Relaxed point defects in WS4B2 (P-6)

Each is one defect in a periodic cell, named by the atoms that it adds and removes. Nearby atoms may have rearranged, and its site needn't be the most stable one. Unless it was free, the lattice is the bulk crystal's, which may come from another functional.

One interstitial W atom (B42S84W22, charge +3, atomic moments summing to 0.9 μB), loosely relaxed in r2SCAN+rVV10:
148
Lattice="0 0 13.6322 12.291 7.0962 0 0 14.1924 0" pbc="T T T"
S 10.495 6.765 1.546
S 0.587 1.724 1.555
S 2.935 3.723 1.57
S 5.271 5.752 1.571
S 2.342 6.754 1.57
S 7.606 7.783 1.557
S 4.678 8.788 1.57
S 1.753 9.788 1.563
S 9.937 9.822 1.564
S 7.017 10.817 1.564
S 4.112 11.825 1.57
S 12.281 11.834 1.564
S 1.2 12.797 1.564
S 9.359 12.848 1.57
S 6.449 13.857 1.575
S 3.539 14.869 1.577
S 11.707 14.859 1.566
S 8.777 15.874 1.574
S 5.86 16.904 1.571
S 11.105 17.887 1.574
S 8.186 18.914 1.574
W 12.274 7.098 2.93
S 0.584 3.041 5.144
S 3.512 4.053 5.128
S 6.439 5.065 5.116
S 1.17 6.084 5.115
S 9.366 6.079 5.142
S 4.099 7.096 5.113
S 7.028 8.109 5.127
S 1.758 9.126 5.126
S 9.962 9.111 5.149
S 4.689 10.138 5.116
S 7.619 11.152 5.119
S 2.352 12.166 5.143
S 10.541 12.168 5.114
S 5.272 13.174 5.115
S 8.196 14.192 5.107
S 2.919 15.204 5.147
S 11.118 15.212 5.117
S 5.853 16.213 5.12
S 8.777 17.234 5.112
S 11.716 18.263 5.143
S 0.006 0.003 5.338
B 9.944 13.857 5.95
B 2.344 2.712 5.976
B 5.27 3.711 5.956
B 2.925 5.749 5.956
B 5.849 6.752 5.956
B 0.581 7.773 5.954
B 8.769 7.767 5.975
B 3.519 8.783 5.956
B 11.687 8.854 6.032
B 6.443 9.802 5.956
B 1.182 10.807 5.973
B 9.366 10.829 5.955
B 4.12 11.82 5.963
B 12.286 11.845 5.961
B 7.031 12.843 5.951
B 1.832 13.835 6.026
B 4.7 14.859 5.957
B 7.61 15.874 5.95
B 10.522 16.887 5.952
B 8.18 18.907 5.96
B 11.071 19.884 6.025
B 2.342 2.71 7.703
B 5.271 3.713 7.683
B 0 4.739 7.691
B 2.926 5.749 7.684
B 5.849 6.753 7.684
B 0.582 7.771 7.681
B 8.774 7.767 7.703
B 3.518 8.783 7.684
B 6.441 9.802 7.683
B 1.179 10.809 7.701
B 9.368 10.817 7.687
B 4.108 11.822 7.692
B 7.028 12.844 7.68
B 1.775 13.847 7.749
B 9.946 13.855 7.679
B 4.688 14.863 7.688
B 7.612 15.876 7.679
B 10.532 16.896 7.683
B 8.188 18.916 7.689
B 11.108 19.926 7.748
B 11.704 8.805 7.754
S 3.521 4.061 8.517
S 6.439 5.064 8.52
S 1.17 6.087 8.52
S 9.349 6.077 8.547
S 4.099 7.096 8.522
S 7.017 8.112 8.516
S 1.76 9.115 8.516
S 9.938 9.126 8.539
S 4.69 10.137 8.522
S 7.616 11.156 8.51
S 2.358 12.151 8.547
S 10.538 12.169 8.519
S 5.274 13.176 8.522
S 8.197 14.192 8.519
S 2.938 15.216 8.537
S 11.116 15.209 8.508
S 5.858 16.214 8.511
S 8.779 17.233 8.518
S 11.713 18.235 8.535
S 0.593 3.062 8.55
S 0.003 14.192 8.561
S 0.594 1.695 12.013
S 2.93 3.714 12.033
S -0.001 4.736 12.017
S 5.269 5.749 12.029
S 2.345 6.752 12.027
S 10.528 6.758 12.009
S 7.603 7.774 12.023
S 4.674 8.786 12.025
S 1.749 9.798 12.029
S 9.939 9.823 11.999
S 7.013 10.818 12.022
S 4.1 11.833 12.022
S 1.178 12.829 12.014
S 9.358 12.849 12.013
S 6.443 13.861 12.017
S 3.529 14.868 12.019
S 11.708 14.863 12.022
S 8.777 15.878 12.017
S 5.856 16.903 12.028
S 11.108 17.896 12.011
S 8.191 18.919 12.022
W 2.363 2.015 13.621
W 4.688 4.058 13.617
W 1.753 5.061 13.615
W 7.032 6.082 13.615
W 4.096 7.097 13.615
W 1.168 8.102 13.612
W 9.369 8.145 13.598
W 6.432 9.131 13.609
W 3.507 10.143 13.615
W 11.679 10.139 13.601
W 0.558 11.138 13.611
W 8.774 11.162 13.607
W 5.855 12.174 13.612
W 2.941 13.193 13.615
W 11.113 13.179 13.607
W 0.001 14.19 13.56
W 8.194 14.195 13.611
W 5.279 15.207 13.617
W 10.529 16.21 13.612
W 7.612 17.229 13.613
W 9.953 19.242 13.614

One interstitial W atom (B42S84W22, charge +1, atomic moments summing to 0.7 μB), loosely relaxed in r2SCAN+rVV10:
148
Lattice="0 0 13.6322 12.291 7.0962 0 0 14.1924 0" pbc="T T T"
S 0.629 1.726 1.531
S 10.496 6.739 1.535
S 1.152 12.856 1.544
S 2.929 3.718 1.551
S 0.002 4.741 1.568
S 5.269 5.748 1.566
S 2.342 6.761 1.573
S 7.606 7.773 1.564
S 4.676 8.79 1.578
S 1.744 9.812 1.567
S 9.96 9.799 1.559
S 7.021 10.812 1.572
S 4.096 11.842 1.571
S 9.365 12.843 1.574
S 6.442 13.86 1.573
S 3.518 14.88 1.553
S 11.708 14.87 1.568
S 8.777 15.882 1.567
S 5.854 16.905 1.557
S 11.101 17.912 1.557
S 8.193 18.92 1.557
W 12.252 7.153 2.898
S 0.583 3.04 5.147
S 3.514 4.05 5.133
S 6.443 5.062 5.126
S 1.17 6.079 5.125
S 4.101 7.093 5.12
S 7.03 8.106 5.133
S 1.758 9.122 5.134
S 9.964 9.106 5.15
S 4.688 10.137 5.123
S 7.62 11.149 5.128
S 2.35 12.164 5.142
S 10.542 12.162 5.125
S 5.27 13.173 5.126
S 8.197 14.19 5.12
S 2.923 15.202 5.149
S 11.118 15.208 5.131
S 5.855 16.21 5.131
S 8.78 17.232 5.129
S 9.368 6.069 5.15
S 11.711 18.251 5.152
S 0.004 14.183 5.276
B 2.343 2.705 5.977
B 5.271 3.71 5.963
B 2.927 5.745 5.961
B 5.852 6.75 5.962
B 0.583 7.768 5.963
B 8.776 7.758 5.979
B 3.518 8.781 5.961
B 11.697 8.826 6.023
B 6.442 9.798 5.961
B 1.178 10.808 5.978
B 9.369 10.818 5.963
B 4.11 11.82 5.969
B 12.29 11.835 5.972
B 7.028 12.84 5.96
B 1.811 13.838 6.015
B 9.947 13.851 5.961
B 4.692 14.86 5.97
B 7.612 15.874 5.963
B 10.528 16.888 5.971
B 8.186 18.909 5.975
B 11.086 19.892 6.023
B 2.341 2.705 7.703
B 5.272 3.711 7.688
B 0.001 4.735 7.698
B 2.927 5.746 7.688
B 5.851 6.751 7.689
B 0.584 7.767 7.689
B 8.777 7.763 7.704
B 3.518 8.781 7.688
B 11.707 8.795 7.742
B 6.44 9.799 7.686
B 1.179 10.808 7.704
B 9.37 10.81 7.691
B 4.106 11.82 7.696
B 7.027 12.84 7.688
B 1.772 13.845 7.736
B 9.947 13.85 7.689
B 4.687 14.861 7.695
B 7.613 15.875 7.69
B 10.533 16.891 7.697
B 8.189 18.914 7.701
B 11.11 19.922 7.742
S 3.521 4.058 8.52
S 6.438 5.063 8.53
S 1.173 6.083 8.528
S 4.1 7.094 8.527
S 7.018 8.11 8.521
S 1.761 9.113 8.521
S 9.943 9.12 8.54
S 4.689 10.134 8.527
S 7.616 11.151 8.517
S 2.357 12.151 8.549
S 10.538 12.163 8.528
S 5.273 13.173 8.53
S 8.197 14.188 8.528
S 2.934 15.212 8.539
S 11.118 15.203 8.521
S 5.858 16.212 8.52
S 8.779 17.229 8.533
S 11.715 18.234 8.542
S 0.593 3.055 8.551
S 9.351 6.074 8.552
S 0.005 14.188 8.56
S 0.594 1.717 11.982
S 2.933 3.74 12.007
S 8.173 4.726 12.001
S 0.002 4.751 12.011
S 5.263 5.759 12.022
S 2.345 6.77 12.025
S 10.507 6.761 11.982
S 7.594 7.778 12.019
S 4.674 8.793 12.031
S 1.759 9.804 12.03
S 9.945 9.818 12.011
S 7.019 10.813 12.033
S 4.104 11.825 12.024
S 1.178 12.832 11.997
S 9.363 12.841 12.025
S 6.447 13.852 12.022
S 3.537 14.86 11.998
S 11.713 14.867 12.028
S 8.779 15.872 12.019
S 5.853 16.901 12.02
S 11.114 17.89 11.999
W 12.28 7.111 13.522
W 2.368 2.03 13.574
W 4.682 4.064 13.604
W 1.756 5.076 13.607
W 7.023 6.085 13.606
W 4.095 7.103 13.617
W 1.172 8.115 13.616
W 9.354 8.12 13.598
W 6.43 9.125 13.617
W 3.507 10.149 13.622
W 11.707 10.156 13.598
W 0.558 11.151 13.601
W 8.779 11.154 13.617
W 5.855 12.168 13.618
W 2.935 13.198 13.6
W 11.121 13.182 13.613
W 8.196 14.19 13.615
W 5.275 15.207 13.607
W 10.532 16.216 13.61
W 7.609 17.234 13.603
W 9.943 19.244 13.577

One interstitial W atom (B42S84W22, charge -1, atomic moments summing to 0.8 μB), loosely relaxed in r2SCAN+rVV10:
148
Lattice="0 0 13.6322 12.291 7.0962 0 0 14.1924 0" pbc="T T T"
W 2.376 1.995 0.002
W 4.711 4.031 0.003
W 1.789 5.044 0.002
W 7.055 6.053 0.002
W 4.129 7.072 0.002
W 1.208 8.09 0.002
W 9.399 8.086 0.002
W 6.471 9.095 0.002
W 3.551 10.118 0.002
W 11.741 10.112 0.002
W 0.612 11.13 0.002
W 8.805 11.127 0.001
W 5.882 12.144 0.001
W 2.958 13.151 0.002
W 11.152 13.15 0.001
W 0.031 14.166 0.002
W 8.223 14.167 0.002
W 5.304 15.185 0.002
W 10.568 16.192 0.002
W 7.645 17.21 0.002
W 9.977 19.235 0.002
S 0.618 1.662 1.59
S 2.955 3.685 1.587
S 0.034 4.706 1.589
S 5.296 5.721 1.589
S 2.376 6.734 1.59
S 10.568 6.735 1.59
S 7.645 7.744 1.586
S 4.714 8.759 1.59
S 1.789 9.783 1.584
S 9.981 9.782 1.584
S 7.048 10.787 1.586
S 4.129 11.805 1.594
S 1.201 12.819 1.592
S 9.395 12.816 1.586
S 6.471 13.832 1.592
S 3.552 14.839 1.588
S 11.745 14.84 1.585
S 8.813 15.854 1.59
S 5.889 16.877 1.585
S 11.148 17.882 1.587
S 8.225 18.899 1.594
S 8.337 14.073 5.036
S 2.691 15.255 5.049
S 5.542 16.427 5.047
S 0.499 3.087 5.097
S 3.398 4.171 5.138
S 6.392 5.139 5.114
S 9.32 6.032 5.12
S 1.119 6.134 5.112
S 4.072 7.13 5.112
S 7.012 8.117 5.12
S 1.763 9.148 5.125
S 9.953 9.059 5.122
S 4.701 10.135 5.116
S 7.699 11.074 5.122
S 10.573 12.122 5.108
S 2.388 12.189 5.127
S 5.423 13.075 5.102
S 11.117 15.217 5.126
S 8.743 17.196 5.105
S 11.719 18.252 5.126
S 12.244 21.257 5.118
B 7.149 12.737 5.917
B 10 13.784 5.944
B 10.512 16.908 5.948
B 2.214 2.747 5.951
B 5.155 3.877 5.955
B 8.121 4.695 5.955
B 2.846 5.824 5.953
B 5.831 6.8 5.952
B 8.755 7.73 5.952
B 0.564 7.81 5.952
B 3.52 8.803 5.951
B 11.689 8.768 5.951
B 6.461 9.789 5.952
B 9.418 10.743 5.953
B 1.198 10.839 5.951
B 4.172 11.822 5.957
B 12.268 11.836 5.953
B 1.696 13.851 5.956
B 4.208 15.646 6.004
B 7.996 15.66 6.004
B 11.077 19.917 5.952
W 5.992 14.786 6.825
B 4.206 15.648 7.64
B 7.997 15.664 7.621
B 2.215 2.748 7.683
B 5.155 3.878 7.683
B 8.121 4.695 7.675
B 2.845 5.824 7.678
B 5.831 6.8 7.678
B 8.754 7.73 7.677
B 0.564 7.81 7.676
B 3.52 8.802 7.678
B 11.689 8.768 7.68
B 6.461 9.789 7.676
B 9.418 10.744 7.676
B 1.197 10.839 7.678
B 4.171 11.821 7.674
B 12.267 11.837 7.677
B 7.148 12.736 7.711
B 9.999 13.784 7.682
B 1.695 13.851 7.677
B 10.512 16.909 7.679
B 11.077 19.917 7.677
S 0.498 3.089 8.534
S 3.396 4.173 8.495
S 6.394 5.141 8.519
S 9.32 6.032 8.509
S 1.118 6.135 8.517
S 4.072 7.131 8.517
S 7.012 8.118 8.51
S 1.762 9.148 8.505
S 9.952 9.06 8.507
S 4.7 10.134 8.513
S 7.699 11.075 8.506
S 10.571 12.123 8.519
S 2.387 12.188 8.503
S 5.421 13.068 8.535
S 11.116 15.217 8.502
S 8.743 17.196 8.522
S 11.718 18.251 8.502
S 12.242 21.257 8.512
S 8.336 14.076 8.591
S 2.687 15.255 8.589
S 5.537 16.43 8.597
S 0.619 1.662 12.046
S 0.035 4.706 12.046
S 5.296 5.72 12.047
S 2.376 6.734 12.046
S 10.569 6.735 12.046
S 7.645 7.745 12.05
S 4.714 8.76 12.045
S 7.048 10.787 12.049
S 4.13 11.805 12.042
S 1.202 12.819 12.044
S 9.395 12.816 12.049
S 6.471 13.833 12.044
S 3.553 14.84 12.048
S 8.813 15.855 12.047
S 11.148 17.882 12.049
S 8.225 18.898 12.043
S 2.956 3.685 12.05
S 1.79 9.783 12.051
S 9.982 9.782 12.051
S 11.745 14.84 12.05
S 5.889 16.877 12.053

One interstitial W atom (B42S84W22, charge -3, atomic moments summing to 0.5 μB), loosely relaxed in r2SCAN+rVV10:
148
Lattice="0 0 13.6322 12.291 7.0962 0 0 14.1924 0" pbc="T T T"
W 6.94 5.925 0.015
W 4.043 6.958 0.006
W 9.32 7.964 0.008
W 0.52 11.021 0.002
W 5.803 12.027 0.001
W 11.063 13.045 -0.001
W 8.114 14.051 0.005
W 10.467 16.099 0.009
W 9.886 19.102 0.009
W 7.601 17.119 0.114
S 0.544 1.56 1.589
S 2.869 3.586 1.575
S 5.206 5.606 1.625
S 2.287 6.618 1.588
S 10.5 6.618 1.587
S 7.553 7.636 1.586
S 4.628 8.651 1.587
S 1.695 9.668 1.576
S 9.903 9.667 1.579
S 6.972 10.672 1.583
S 4.041 11.695 1.583
S 12.239 11.696 1.584
S 1.113 12.708 1.583
S 9.307 12.697 1.589
S 6.392 13.715 1.615
S 3.474 14.718 1.567
S 11.661 14.733 1.58
S 11.055 17.769 1.618
S 5.699 16.743 1.731
S 8.17 4.718 1.828
S 8.803 15.632 1.818
W 7.586 17.091 2.989
S 6.063 16.473 4.969
S 0.006 0.101 5.108
S 0.62 3.147 5.103
S 3.569 4.16 5.1
S 6.486 5.246 5.128
S 1.201 6.185 5.102
S 9.385 6.202 5.127
S 4.133 7.205 5.116
S 7.053 8.246 5.138
S 1.79 9.23 5.117
S 9.979 9.24 5.128
S 4.712 10.232 5.119
S 7.636 11.276 5.132
S 2.381 12.275 5.112
S 10.567 12.279 5.111
S 5.284 13.273 5.13
S 8.223 14.3 5.133
S 2.942 15.295 5.121
S 11.146 15.323 5.102
S 8.783 17.369 5.119
S 11.752 18.372 5.105
B 2.39 2.804 5.937
B 5.35 3.861 5.907
B 0.029 4.835 5.939
B 2.968 5.844 5.936
B 0.609 7.879 5.937
B 3.544 8.884 5.95
B 11.738 8.894 5.945
B 1.21 10.931 5.942
B 1.768 13.967 5.945
B 10.602 17.021 5.918
B 8.22 4.888 5.977
B 5.885 6.902 5.976
B 8.804 7.888 5.963
B 6.468 9.921 5.964
B 9.393 10.931 5.954
B 4.135 11.933 5.956
B 7.043 12.958 5.973
B 9.975 13.966 5.951
B 4.543 14.793 6.007
B 7.657 16.006 5.965
B 11.139 20.056 5.951
B 5.32 3.82 7.634
B 10.565 17.019 7.645
B 2.379 2.811 7.66
B 0.028 4.838 7.663
B 8.221 4.86 7.69
B 2.961 5.846 7.661
B 5.88 6.882 7.693
B 0.608 7.879 7.661
B 8.806 7.885 7.687
B 3.541 8.886 7.675
B 11.74 8.895 7.67
B 6.467 9.917 7.688
B 1.203 10.928 7.666
B 9.396 10.929 7.677
B 4.13 11.935 7.679
B 7.046 12.955 7.696
B 1.777 13.968 7.67
B 9.977 13.969 7.676
B 4.657 14.924 7.667
B 7.63 15.994 7.682
B 11.144 20.053 7.676
S 0.022 0.109 8.514
S 0.62 3.155 8.501
S 3.56 4.16 8.481
S 6.467 5.177 8.516
S 1.199 6.187 8.497
S 9.395 6.2 8.529
S 4.117 7.2 8.521
S 7.055 8.233 8.526
S 1.782 9.23 8.496
S 9.988 9.239 8.505
S 4.708 10.24 8.52
S 7.647 11.266 8.522
S 2.372 12.276 8.511
S 10.574 12.28 8.51
S 5.292 13.272 8.539
S 8.226 14.305 8.528
S 2.933 15.323 8.517
S 11.148 15.331 8.494
S 5.884 16.332 8.489
S 8.814 17.348 8.507
S 11.738 18.361 8.497
S 0.541 1.558 12.03
S 2.887 3.576 12.041
S 5.215 5.617 12.04
S 2.297 6.623 12.034
S 4.63 8.644 12.042
S 1.691 9.672 12.049
S 6.97 10.67 12.043
S 4.048 11.691 12.036
S 12.232 11.697 12.035
S 1.103 12.704 12.036
S 9.308 12.716 12.038
S 6.396 13.709 12.032
S 3.478 14.732 12.041
S 11.054 17.773 12.042
S 10.48 6.612 12.053
S 7.566 7.615 12.059
S 9.898 9.657 12.05
S 11.64 14.738 12.051
S 8.686 15.776 12.094
S 5.868 16.78 12.111
S 8.118 18.757 12.087
W 2.297 1.889 13.626
W 4.642 3.96 13.629
W 1.7 4.93 13.62
W 1.126 7.967 13.623
W 6.383 8.987 13.63
W 3.458 10.004 13.628
W 11.662 10.002 13.626
W 8.732 11.016 13.625
W 2.868 13.038 13.619
W 5.255 15.033 13.621
W 12.245 21.165 13.625

One interstitial B atom (B43S84W21, charge +3), loosely relaxed in r2SCAN+rVV10:
148
Lattice="0 0 13.6322 12.291 7.0962 0 0 14.1924 0" pbc="T T T"
W 2.275 2.008 0.004
W 4.701 4.116 0.003
W 5.317 15.157 0.006
B 4.098 16.554 1.447
S 0.553 1.678 1.603
S 5.276 5.774 1.601
S 2.34 6.761 1.576
S 10.539 6.754 1.572
S 7.62 7.767 1.563
S 4.682 8.782 1.569
S 1.756 9.802 1.574
S 9.947 9.807 1.564
S 7.016 10.803 1.562
S 4.096 11.819 1.576
S 12.288 11.831 1.576
S 1.168 12.835 1.577
S 9.363 12.841 1.571
S 6.46 13.831 1.599
S 11.711 14.865 1.575
S 8.784 15.88 1.579
S 11.119 17.904 1.576
S 8.201 18.923 1.577
S 2.895 3.735 1.758
S 3.51 14.825 1.756
S 5.886 16.916 1.76
S 0.001 0 5.109
S 0.588 3.045 5.116
S 3.519 4.058 5.135
S 6.441 5.066 5.116
S 1.171 6.081 5.11
S 9.362 6.08 5.108
S 4.097 7.097 5.109
S 7.019 8.113 5.115
S 1.757 9.12 5.114
S 9.951 9.119 5.115
S 4.682 10.142 5.108
S 7.614 11.155 5.115
S 2.344 12.166 5.11
S 10.54 12.164 5.108
S 5.265 13.179 5.116
S 8.195 14.193 5.109
S 2.923 15.211 5.136
S 11.117 15.209 5.114
S 5.853 16.214 5.136
S 8.779 17.236 5.11
S 11.71 18.25 5.114
B -0.001 4.733 5.947
B 5.85 6.759 5.946
B 0.582 7.771 5.944
B 8.776 7.768 5.945
B 3.513 8.786 5.944
B 11.706 8.783 5.946
B 6.436 9.803 5.945
B 1.172 10.811 5.944
B 9.368 10.812 5.944
B 4.095 11.825 5.947
B 7.025 12.842 5.946
B 9.949 13.852 5.944
B 10.535 16.898 5.944
B 8.196 18.922 5.947
B 11.118 19.937 5.944
B 2.336 2.709 5.959
B 5.274 3.718 5.959
B 2.924 5.753 5.95
B 1.748 13.848 5.95
B 4.68 14.861 5.959
B 7.617 15.879 5.95
B 2.338 2.707 7.686
B 5.272 3.717 7.687
B -0.001 4.732 7.675
B 8.195 4.73 7.676
B 2.925 5.75 7.68
B 5.85 6.758 7.676
B 0.582 7.77 7.672
B 8.776 7.768 7.672
B 3.513 8.786 7.674
B 11.706 8.784 7.675
B 6.436 9.803 7.672
B 1.173 10.812 7.672
B 9.368 10.812 7.672
B 4.095 11.825 7.675
B 7.024 12.842 7.676
B 1.751 13.851 7.679
B 9.949 13.852 7.674
B 4.68 14.864 7.686
B 7.613 15.88 7.68
B 10.534 16.899 7.672
B 11.118 19.938 7.674
S -0.001 0 8.512
S 0.583 3.045 8.513
S 3.516 4.06 8.511
S 6.444 5.071 8.513
S 1.168 6.083 8.51
S 9.363 6.081 8.51
S 4.098 7.098 8.512
S 7.02 8.114 8.502
S 1.756 9.119 8.501
S 9.949 9.119 8.502
S 4.683 10.141 8.509
S 7.615 11.153 8.502
S 2.344 12.162 8.51
S 10.538 12.164 8.509
S 5.267 13.175 8.513
S 8.196 14.192 8.512
S 2.921 15.207 8.511
S 11.117 15.21 8.501
S 5.856 16.215 8.511
S 8.782 17.237 8.51
S 11.711 18.25 8.501
S 0.589 1.686 12.012
S 0.011 4.736 12.023
S 5.266 5.742 12.012
S 2.336 6.749 12.026
S 10.541 6.753 12.023
S 7.619 7.763 12.027
S 4.68 8.779 12.023
S 1.754 9.802 12.027
S 9.953 9.807 12.026
S 7.016 10.807 12.026
S 4.087 11.83 12.022
S 1.18 12.838 12.026
S 9.363 12.844 12.023
S 6.44 13.857 12.014
S 11.711 14.865 12.027
S 8.776 15.89 12.026
S 11.116 17.902 12.026
S 8.196 18.91 12.024
S 2.934 3.702 12.068
S 3.526 14.876 12.066
S 5.839 16.899 12.067
W 1.75 5.075 13.611
W 7.02 6.07 13.617
W 4.094 7.088 13.618
W 1.171 8.112 13.617
W 9.379 8.108 13.611
W 6.436 9.111 13.61
W 3.504 10.136 13.614
W 11.717 10.139 13.617
W 0.581 11.147 13.617
W 8.774 11.155 13.611
W 5.847 12.172 13.614
W 2.922 13.163 13.611
W 11.123 13.182 13.616
W 0.009 14.196 13.617
W 8.191 14.196 13.617
W 10.539 16.215 13.618
W 7.622 17.233 13.612
W 9.955 19.252 13.616

One interstitial B atom (B43S84W21, charge -3), loosely relaxed in r2SCAN+rVV10:
148
Lattice="0 0 13.6322 12.291 7.0962 0 0 14.1924 0" pbc="T T T"
W 2.315 2 0.015
W 4.674 4.036 0.008
W 1.758 5.047 0.009
W 4.062 7.071 0.002
W 3.512 10.119 0.001
W 11.729 10.103 0
W 2.93 13.15 0.007
W 5.263 15.186 0.007
S 0.571 1.652 1.607
S 2.916 3.692 1.605
S 5.25 5.73 1.594
S 2.335 6.725 1.609
S 10.535 6.74 1.588
S 7.613 7.746 1.574
S 4.673 8.761 1.595
S 1.747 9.785 1.582
S 9.954 9.785 1.577
S 7.009 10.787 1.58
S 4.091 11.8 1.603
S 12.282 11.81 1.59
S 1.167 12.815 1.59
S 9.356 12.822 1.586
S 6.435 13.832 1.598
S 3.507 14.846 1.6
S 11.713 14.84 1.576
S 8.772 15.856 1.59
S 5.85 16.881 1.583
S 11.106 17.878 1.587
S 8.192 18.903 1.587
S 0.365 3.072 4.959
S 6.553 5.143 4.979
S 5.945 16.192 5.02
S 0.036 0.024 5.103
S 3.567 4.098 5.146
S 1.159 6.061 5.107
S 9.414 6.099 5.075
S 4.071 7.089 5.118
S 6.982 8.127 5.099
S 1.768 9.133 5.12
S 9.873 9.098 5.08
S 4.673 10.166 5.148
S 7.572 11.166 5.134
S 10.491 12.189 5.086
S 8.201 14.163 5.108
S 11.12 15.205 5.094
S 8.828 17.238 5.076
S 11.756 18.267 5.103
S 2.387 12.213 5.163
S 5.269 13.231 5.248
S 2.947 15.312 5.213
B 5.56 3.716 5.817
B 5.842 6.759 5.905
B 0.577 7.762 5.925
B 8.734 7.767 5.915
B 11.659 8.827 5.879
B 9.338 10.805 5.916
B 12.227 11.778 5.892
B 9.931 13.843 5.935
B 7.673 15.851 5.917
B 10.571 16.91 5.916
B 8.249 18.953 5.892
B 11.161 19.968 5.923
B 2.905 5.725 5.981
B 3.513 8.781 5.958
B 6.42 9.806 5.965
B 1.206 10.837 5.958
B 4.115 11.852 6.041
B 7.017 12.843 6.019
B 1.776 13.913 5.998
B 4.696 14.977 6.002
B 2.819 2.752 6.279
B 4.135 3.125 7.48
B 5.731 3.643 7.476
B 8.231 4.754 7.622
B 5.839 6.727 7.629
B 8.736 7.744 7.635
B 0.55 7.779 7.646
B 11.618 8.773 7.61
B 9.342 10.776 7.64
B 12.209 11.808 7.623
B 4.5 15.609 7.581
B 7.72 15.814 7.644
B 10.565 16.917 7.64
B 11.141 19.954 7.647
B 2.826 5.73 7.71
B 3.514 8.744 7.682
B 6.426 9.78 7.691
B 1.207 10.827 7.683
B 7.004 12.8 7.748
B 9.938 13.834 7.658
B 1.759 13.872 7.72
B 2.111 2.736 7.817
B 4.155 11.823 7.768
S 6.487 5.082 8.437
S 0.366 3.031 8.504
S 1.078 6.105 8.475
S 9.392 6.077 8.469
S 4.078 7.047 8.5
S 12.27 7.109 8.49
S 6.995 8.073 8.478
S 1.751 9.103 8.493
S 9.895 9.077 8.455
S 4.665 10.07 8.534
S 7.646 11.101 8.508
S 2.356 12.167 8.547
S 10.505 12.153 8.474
S 8.249 14.159 8.519
S 11.111 15.223 8.475
S 6.091 16.262 8.481
S 8.839 17.242 8.459
S 11.735 18.26 8.481
S 2.844 15.249 8.589
S 5.345 13.004 8.685
S 3.155 4.101 8.756
S 0.582 1.656 12.031
S 0.002 4.713 12.042
S 5.247 5.725 12.04
S 2.335 6.72 12.025
S 10.535 6.741 12.033
S 7.609 7.747 12.048
S 4.67 8.758 12.039
S 1.751 9.787 12.044
S 9.957 9.786 12.043
S 7.003 10.79 12.043
S 4.087 11.803 12.035
S 1.171 12.818 12.043
S 9.355 12.823 12.032
S 6.429 13.84 12.038
S 11.715 14.843 12.041
S 8.768 15.859 12.028
S 5.84 16.879 12.048
S 11.108 17.88 12.034
S 8.187 18.903 12.03
S 2.918 3.685 12.068
S 3.506 14.851 12.062
W 7.013 6.052 13.628
W 1.19 8.076 13.629
W 9.37 8.085 13.626
W 6.423 9.093 13.63
W 0.565 11.129 13.63
W 8.77 11.133 13.626
W 5.831 12.145 13.629
W 11.109 13.152 13.624
W 8.182 14.168 13.628
W 10.524 16.191 13.626
W 7.604 17.211 13.627
W 9.951 19.231 13.626
W 12.285 21.265 13.628
